Relaxed surfaces of BeSnP2 (I-42d)

Miller indices refer to the conventional cell with roughly a = 5.4 Å, c = 10.8 Å. A slab's termination, or an adsorbate's site, needn't be the most stable one. Unless it was free, the lattice is the bulk crystal's, which may come from another functional.

A (110) slab (6 Be, 12 P and 6 Sn atoms), relaxed in r2SCAN+rVV10:
24
Lattice="6.6283 0 0 -2.2409 6.238 0 0 0 24.2095" pbc="T T F"
P 0.096 2.481 7.073
P 1.966 5.329 7.257
Sn 6.362 0.097 7.693
Be 1.978 3.272 7.765
P 3.248 2.14 9.045
Sn -1.066 3.096 9.218
Be 1.177 6.195 9.159
P -0.907 5.581 9.443
P 2.356 5.591 10.928
Sn 2.263 3.087 11.168
Be -2.176 6.208 11.169
P -0.064 2.149 11.34
P -1.185 5.268 12.87
Be -1.055 3.089 13.04
Sn 1.143 6.206 13.042
P 3.477 2.472 13.282
P 0.213 2.462 14.767
Sn -2.186 6.215 14.991
Be 2.297 3.076 15.051
P 2.127 5.259 15.165
Be 3.098 0.153 16.444
Sn 5.242 3.216 16.517
P 3.086 2.21 16.952
P -1.025 5.6 17.136

A (110) slab with CO added as an adsorbate (6 Be, 1 C, 1 O, 12 P and 6 Sn atoms), relaxed in r2SCAN+rVV10 with the first 12 atoms held:
26
Lattice="6.6283 0 0 -2.2409 6.238 0 0 0 24.2095" pbc="T T F"
P 0.096 2.481 5.823
P 1.966 5.329 6.007
Sn 6.362 0.097 6.443
Be 1.978 3.272 6.515
P 3.248 2.14 7.795
Be 1.177 6.195 7.909
Sn -1.066 3.096 7.968
P -0.907 5.581 8.193
P 2.356 5.591 9.678
Sn 2.263 3.087 9.918
Be -2.176 6.208 9.919
P -0.064 2.149 10.09
P -1.185 5.268 11.625
Be -1.031 3.092 11.818
Sn 1.137 6.2 11.781
P 3.5 2.467 12.011
P 0.112 2.491 13.564
Be 2.164 3.122 13.61
Sn -2.086 6.23 13.782
P 2.19 5.272 13.898
Be 3.068 0.008 15.192
P 3.474 2.18 15.291
P -1.001 5.608 15.933
Sn -0.595 3.042 16.013
C 2.844 2.413 16.84
O 2.525 2.59 17.929

A (110) slab with CO added as an adsorbate (6 Be, 1 C, 1 O, 12 P and 6 Sn atoms), relaxed in r2SCAN+rVV10 with the first 12 atoms held:
26
Lattice="6.6283 0 0 -2.2409 6.238 0 0 0 24.2095" pbc="T T F"
P 0.096 2.481 5.823
P 1.966 5.329 6.007
Sn 6.362 0.097 6.443
Be 1.978 3.272 6.515
P 3.248 2.14 7.795
Be 1.177 6.195 7.909
Sn -1.066 3.096 7.968
P -0.907 5.581 8.193
P 2.356 5.591 9.678
Sn 2.263 3.087 9.918
Be -2.176 6.208 9.919
P -0.064 2.149 10.09
P -1.18 5.263 11.612
Be -1.055 3.085 11.794
Sn 1.143 6.207 11.79
P 3.477 2.469 12.029
P 0.204 2.461 13.536
Sn -2.18 6.206 13.728
Be 2.299 3.079 13.79
P 2.128 5.258 13.889
Sn 5.226 3.207 15.295
Be 3.236 0.044 15.437
P 3.062 2.214 15.698
P -1.066 5.594 15.898
C 1.731 5.827 16.96
O 2.111 5.596 17.999

A (110) slab with CO added as an adsorbate (6 Be, 1 C, 1 O, 12 P and 6 Sn atoms), relaxed in r2SCAN+rVV10 with the first 12 atoms held:
26
Lattice="6.6283 0 0 -2.2409 6.238 0 0 0 24.2095" pbc="T T F"
P 0.096 2.481 5.823
P 1.966 5.329 6.007
Sn 6.362 0.097 6.443
Be 1.978 3.272 6.515
P 3.248 2.14 7.795
Be 1.177 6.195 7.909
Sn -1.066 3.096 7.968
P -0.907 5.581 8.193
P 2.356 5.591 9.678
Sn 2.263 3.087 9.918
Be -2.176 6.208 9.919
P -0.064 2.149 10.09
P -1.174 5.248 11.624
Sn 1.12 6.232 11.745
Be -1.024 3.068 11.839
P 3.495 2.477 12.02
P 0.102 2.452 13.614
Be 2.146 3.155 13.578
P 2.221 5.315 13.775
Sn -2.011 6.179 13.813
P 3.213 2.181 15.516
Be 1.036 5.369 15.516
Sn -0.807 2.883 16.046
P -0.98 5.482 15.987
C 2.577 3.511 16.169
O 1.972 4.478 16.586

A (110) slab with CO added as an adsorbate (6 Be, 1 C, 1 O, 12 P and 6 Sn atoms), relaxed in r2SCAN+rVV10 with the first 12 atoms held:
26
Lattice="6.6283 0 0 -2.2409 6.238 0 0 0 24.2095" pbc="T T F"
P 0.096 2.481 5.823
P 1.966 5.329 6.007
Sn 6.362 0.097 6.443
Be 1.978 3.272 6.515
P 3.248 2.14 7.795
Be 1.177 6.195 7.909
Sn -1.066 3.096 7.968
P -0.907 5.581 8.193
P 2.356 5.591 9.678
Sn 2.263 3.087 9.918
Be -2.176 6.208 9.919
P -0.064 2.149 10.09
P -1.169 5.289 11.63
Sn 1.167 6.179 11.768
Be -1.087 3.095 11.854
P 3.446 2.43 12.031
Sn 0.12 0.118 13.706
P -0.032 2.607 13.702
Be 2.13 2.973 13.706
P 2.305 5.138 13.79
Be 3.294 0.007 14.941
P 3.189 2.033 15.416
P -0.794 5.765 15.777
Sn -1 3.002 16.21
C 2.042 1.272 16.694
O 1.886 1.489 17.847

A (110) slab with CO added as an adsorbate (6 Be, 1 C, 1 O, 12 P and 6 Sn atoms), relaxed in r2SCAN+rVV10 with the first 12 atoms held:
26
Lattice="6.6283 0 0 -2.2409 6.238 0 0 0 24.2095" pbc="T T F"
P 0.096 2.481 5.823
P 1.966 5.329 6.007
Sn 6.362 0.097 6.443
Be 1.978 3.272 6.515
P 3.248 2.14 7.795
Be 1.177 6.195 7.909
Sn -1.066 3.096 7.968
P -0.907 5.581 8.193
P 2.356 5.591 9.678
Sn 2.263 3.087 9.918
Be -2.176 6.208 9.919
P -0.064 2.149 10.09
P -1.136 5.285 11.599
Be -1.086 3.107 11.818
Sn 1.185 6.188 11.794
P 3.456 2.439 12.035
Sn 0.123 0.106 13.642
P -0.011 2.599 13.616
Be 2.129 2.949 13.708
P 2.309 5.139 13.8
Be 4.123 0.086 15.438
P 3.045 1.948 15.433
P -1.48 5.829 16.005
Sn -0.868 3.011 16.12
C 2.393 0.418 16.159
O 1.096 5.903 16.702

A (110) slab (6 Be, 12 P and 6 Sn atoms), relaxed in r2SCAN+rVV10 with the first 12 atoms held:
24
Lattice="6.6283 0 0 -2.2409 6.238 0 0 0 24.2095" pbc="T T F"
P 0.096 2.481 5.823
P 1.966 5.329 6.007
Sn 6.362 0.097 6.443
Be 1.978 3.272 6.515
P 3.248 2.14 7.795
Be 1.177 6.195 7.909
Sn -1.066 3.096 7.968
P -0.907 5.581 8.193
P 2.356 5.591 9.678
Sn 2.263 3.087 9.918
Be -2.176 6.208 9.919
P -0.064 2.149 10.09
P -1.177 5.276 11.614
Be -1.06 3.104 11.797
Sn 1.145 6.21 11.771
P 3.507 2.462 12.077
P 0.146 2.478 13.47
Be 2.119 3.183 13.687
Sn -2.112 6.222 13.763
P 2.179 5.272 13.851
P 3.5 2.203 14.894
Be 3.132 0.136 15.092
Sn -0.988 3.173 15.644
P -0.954 5.726 15.909
